Relaxed surfaces of Mn2Al2As (C2/m)

Miller indices refer to the conventional cell with roughly a = 7.7 Å, b = 3.9 Å, c = 5.2 Å, beta = 91.0°. A slab's termination, or an adsorbate's site, needn't be the most stable one. Unless it was free, the lattice is the bulk crystal's, which may come from another functional.

A (112) slab (24 Al, 12 As and 24 Mn atoms), relaxed in r2SCAN with the first 28 atoms held:
60
Lattice="8.7627 0 0 -5.6082 8.6689 0 0 0 26.3004" pbc="T T F"
Al -0.293 3.791 10.845
Al 4.088 3.791 10.845
Mn -3.271 8.227 10.851
Mn 1.11 8.227 10.851
Al 1.815 2.171 11.3
Al 6.196 2.171 11.3
Mn -0.815 6.405 11.295
Mn 3.566 6.405 11.295
As 0 0 12.112
As 4.381 0 12.112
Mn -0.412 2.264 12.929
Mn 3.97 2.264 12.929
Al -3.041 6.498 12.923
Al 1.34 6.498 12.923
Mn 2.045 0.442 13.372
Mn 6.426 0.442 13.372
Al -0.934 4.878 13.378
Al 3.447 4.878 13.378
As 1.633 2.707 14.189
As 6.014 2.707 14.189
Al -0.182 0.536 15
Al 4.2 0.536 15
Mn -3.16 4.971 15.006
Mn 1.221 4.971 15.006
Mn -0.704 3.149 15.449
Mn 3.677 3.149 15.449
Al -3.683 7.584 15.455
Al 0.699 7.584 15.455
As -0.678 2.9 7.826
As 3.704 2.9 7.826
Al -3.267 6.826 7.793
Al 1.115 6.826 7.793
Mn -0.883 5.338 8.532
Mn 3.498 5.338 8.532
Al 2.165 0.873 8.568
Al 6.546 0.873 8.568
Al -1.127 7.894 8.877
Al 3.254 7.894 8.877
Mn 1.524 3.448 8.997
Mn 5.906 3.448 8.997
Mn -0.161 1.501 9.899
Mn 4.221 1.501 9.899
As -2.951 5.7 10.204
As 1.431 5.7 10.204
As -1.025 5.676 16.097
As 3.357 5.676 16.097
Mn 1.793 1.206 16.401
Mn 6.175 1.206 16.401
Mn -1.118 7.928 17.303
Mn 3.263 7.928 17.303
Al 1.533 3.482 17.424
Al 5.915 3.482 17.424
Al -0.532 1.834 17.733
Al 3.849 1.834 17.733
Mn -3.093 6.038 17.769
Mn 1.289 6.038 17.769
Al -0.709 4.55 18.508
Al 3.672 4.55 18.508
As -3.298 8.475 18.474
As 1.084 8.475 18.474
